Relaxed surfaces of Cu3Zr3Te8 (R-3m)

Miller indices refer to the conventional cell with roughly a = 8.2 Å, c = 20.3 Å. A slab's termination, or an adsorbate's site, needn't be the most stable one. Unless it was free, the lattice is the bulk crystal's, which may come from another functional.

A (0001) slab (6 Cu, 16 Te and 6 Zr atoms), relaxed in r2SCAN with the first 11 atoms held:
28
Lattice="8.1444 0 0 -4.0722 7.0533 0 0 0 27.7632" pbc="T T F"
Te 0 0 12.66
Te -1.962 3.569 12.67
Te 1.962 3.569 12.67
Te 0 6.968 12.67
Cu 4.072 2.351 13.419
Cu 0 4.702 14.344
Cu 0 0 15.269
Te 0 2.436 16.018
Te 4.072 2.351 16.028
Te -1.962 5.835 16.018
Te 1.962 5.835 16.018
Cu 4.072 2.351 8.366
Cu 0 0 8.923
Te 0 4.702 9.128
Te 2.109 1.218 9.286
Te 6.035 1.218 9.286
Te 4.072 4.617 9.286
Zr 0 2.382 10.898
Zr -2.01 5.862 10.898
Zr 2.01 5.862 10.898
Cu 0 0 17.919
Zr 4.072 0.045 17.864
Zr 2.075 3.504 17.864
Zr 6.07 3.504 17.864
Te 1.952 1.127 19.408
Te 6.192 1.127 19.408
Te 4.072 4.799 19.408
Te 0 4.702 19.513

A (01-18) slab (15 Cu, 40 Te and 15 Zr atoms), relaxed in r2SCAN with the first 36 atoms held:
70
Lattice="8.1444 0 0 0 20.0151 0 0 0 29.5345" pbc="T T F"
Te 0 1.764 12.349
Cu 4.072 4.233 12.259
Cu 0 6.759 12.324
Te 0 11.754 12.298
Te 4.072 11.83 12.26
Zr 4.072 16.767 12.324
Te 4.072 1.688 12.387
Cu 4.072 9.284 12.389
Te 1.962 8.396 13.509
Te 6.182 8.396 13.509
Zr 2.036 13.452 13.529
Zr 6.108 13.452 13.529
Te 2.11 18.509 13.55
Te 6.035 18.509 13.55
Cu 4.072 0.131 14.735
Te 4.072 5.125 14.71
Te 0 5.202 14.671
Zr 0 10.138 14.735
Cu 0 17.62 14.67
Cu 0 2.656 14.8
Te 0 15.075 14.799
Te 4.072 15.151 14.76
Te 2.11 1.768 15.921
Te 6.035 1.768 15.921
Zr 2.036 6.824 15.941
Zr 6.108 6.824 15.941
Te 1.962 11.881 15.961
Te 6.182 11.881 15.961
Zr 4.072 3.51 17.147
Cu 4.072 10.992 17.082
Cu 0 13.518 17.147
Te 0 18.513 17.122
Te 4.072 18.589 17.083
Te 4.072 8.447 17.211
Te 0 8.523 17.172
Cu 4.072 16.043 17.212
Te 2.01 2.141 8.63
Te 6.134 2.141 8.63
Cu 0 0.758 9.015
Cu 4.072 1.253 9.755
Te 0 18.442 9.843
Te 4.072 18.459 9.778
Cu 0 15.994 9.921
Zr 0 3.588 10.241
Te 1.966 5.418 11.048
Te 6.179 5.418 11.048
Zr 2.021 0.057 11.089
Zr 6.123 0.057 11.089
Cu 4.072 14.004 11.121
Te 1.939 15.217 11.193
Te 6.205 15.217 11.193
Cu 0 3.152 17.497
Te 1.882 5.013 18.181
Te 6.263 5.013 18.181
Te 1.889 15.17 18.189
Te 6.255 15.17 18.189
Zr 1.991 0.208 18.445
Zr 6.154 0.208 18.445
Te 4.072 1.898 19.573
Te 4.072 11.809 19.565
Te 0 1.761 19.741
Zr 0 16.984 19.678
Te 0 11.674 20.108
Cu 4.072 16.418 20.073
Zr 2.051 13.604 20.475
Zr 6.093 13.604 20.475
Te 2.242 18.364 20.63
Te 5.902 18.364 20.63
Te 0 15.176 21.904
Te 4.072 14.808 22.133

A (01-15) slab (9 Cu, 24 Te and 9 Zr atoms), relaxed in r2SCAN with the first 20 atoms held:
42
Lattice="8.1444 0 0 4.0722 13.6026 0 0 0 26.9921" pbc="T T F"
Zr 2.036 2.117 11.433
Zr 6.108 2.117 11.433
Cu 4.072 8.919 11.433
Cu 8.144 6.422 11.816
Te 4.072 4.008 12.343
Te 6.035 10.74 12.309
Te 10.254 10.74 12.309
Te 8.144 3.939 12.395
Zr 4.072 12.672 13.207
Te 4.072 7.803 14.019
Te 1.962 1.002 14.105
Te 6.182 1.002 14.105
Te 8.144 7.734 14.071
Cu 4.072 5.32 14.597
Cu 8.144 2.823 14.981
Zr 6.108 9.624 14.981
Zr 10.18 9.624 14.981
Cu 4.072 0.326 15.365
Te 1.962 4.645 15.858
Te 6.182 4.645 15.858
Te 2.081 3.672 8.608
Te 6.063 3.672 8.608
Cu 4.072 2.36 9.292
Cu 8.144 3.096 9.895
Zr 4.072 5.39 9.933
Te 8.144 0.305 10.405
Te 6.026 7.361 10.407
Te 10.262 7.361 10.407
Te 4.072 0.248 10.6
Cu 8.144 11.489 11.334
Te 4.072 11.567 15.833
Te 8.144 11.416 15.879
Zr 8.144 6.677 16.909
Te 5.966 8.33 17.585
Te 10.323 8.33 17.585
Te 4.072 1.599 17.673
Cu 4.072 6.561 17.936
Zr 2.048 3.494 18.378
Zr 6.096 3.494 18.378
Te 8.144 1.542 18.478
Te 8.144 5.353 19.437
Te 4.072 4.908 19.886
